Relaxed surfaces of Mo4Si5Ni3 (Amm2)

Miller indices refer to the conventional cell with roughly a = 7.6 Å, b = 4.8 Å, c = 8.2 Å. A slab's termination, or an adsorbate's site, needn't be the most stable one. Unless it was free, the lattice is the bulk crystal's, which may come from another functional.

A (001) slab (12 Mo, 9 Ni and 15 Si atoms), relaxed in r2SCAN with the first 12 atoms held:
36
Lattice="4.777 0 0 0 7.8109 0 0 0 25.601" pbc="T T F"
Si 1.165 3.905 11.249
Si 3.612 3.905 11.249
Mo 0 1.5 11.804
Mo 0 6.311 11.804
Si 2.388 0 11.978
Mo 2.388 2.458 13.137
Mo 2.388 5.353 13.137
Ni 0 3.905 13.236
Ni 1.197 0 13.87
Ni 3.58 0 13.87
Si 0 1.871 14.352
Si 0 5.94 14.352
Si 1.193 3.905 7.282
Si 3.584 3.905 7.282
Si 0 0 7.86
Mo 2.388 1.504 7.971
Mo 2.388 6.306 7.971
Mo 0 2.406 9.183
Mo 0 5.405 9.183
Ni 2.388 3.905 9.342
Ni 1.177 0 9.909
Ni 3.6 0 9.909
Si 2.388 1.861 10.417
Si 2.388 5.95 10.417
Si 1.215 3.905 15.253
Si 3.562 3.905 15.253
Mo 2.388 1.492 15.708
Mo 2.388 6.319 15.708
Si 0 0 15.971
Mo 0 2.38 16.987
Mo 0 5.43 16.987
Ni 2.388 3.905 17.225
Ni 1.2 0 17.831
Ni 3.577 0 17.831
Si 2.388 1.894 18.246
Si 2.388 5.917 18.246

A (013) slab (20 Mo, 15 Ni and 25 Si atoms), relaxed in r2SCAN with the first 24 atoms held:
60
Lattice="7.8109 0 0 0 8.1862 0 0 0 24.9776" pbc="T T F"
Si 1.871 3.94 10.601
Si 5.94 3.94 10.601
Mo 2.458 1.262 10.692
Mo 5.353 1.262 10.692
Mo 1.5 6.713 10.681
Mo 6.311 6.713 10.681
Ni 0 2.659 10.758
Si 3.905 5.425 10.758
Ni 0 0.573 11.91
Si 3.905 3.282 11.941
Ni 3.905 7.405 11.934
Si 0 4.707 11.988
Si 1.871 7.945 12.911
Si 5.94 7.945 12.911
Mo 1.5 2.532 12.991
Mo 6.311 2.532 12.991
Mo 2.458 5.267 13.002
Mo 5.353 5.267 13.002
Si 3.905 1.244 13.068
Ni 0 6.664 13.068
Ni 3.905 3.224 14.244
Ni 0 4.578 14.22
Si 0 0.525 14.298
Si 3.905 7.287 14.251
Ni 0 0.959 7.407
Si 3.905 3.665 7.354
Si 0 4.594 7.474
Ni 3.905 7.419 7.488
Si 1.837 8.064 7.952
Si 5.973 8.064 7.952
Si 3.905 1.451 8.264
Mo 1.529 2.716 8.422
Mo 6.282 2.716 8.422
Ni 0 6.756 8.351
Mo 2.437 5.433 8.525
Mo 5.374 5.433 8.525
Si 0 0.633 9.638
Si 3.905 7.5 9.638
Ni 3.905 3.379 9.684
Ni 0 4.79 9.676
Mo 2.404 1.108 15.266
Mo 5.407 1.108 15.266
Si 1.856 3.804 15.349
Si 5.955 3.804 15.349
Mo 1.498 6.604 15.278
Mo 6.313 6.604 15.278
Ni 0 2.477 15.366
Si 3.905 5.175 15.419
Ni 3.905 7.284 16.535
Ni 0 0.44 16.562
Si 3.905 1.23 17.374
Mo 2.413 5.186 17.426
Mo 5.398 5.186 17.426
Mo 1.642 2.375 17.475
Mo 6.169 2.375 17.475
Ni 0 6.436 17.523
Si 1.889 7.857 17.615
Si 5.922 7.857 17.615
Si 0 4.27 17.784
Si 3.905 3.397 18.343
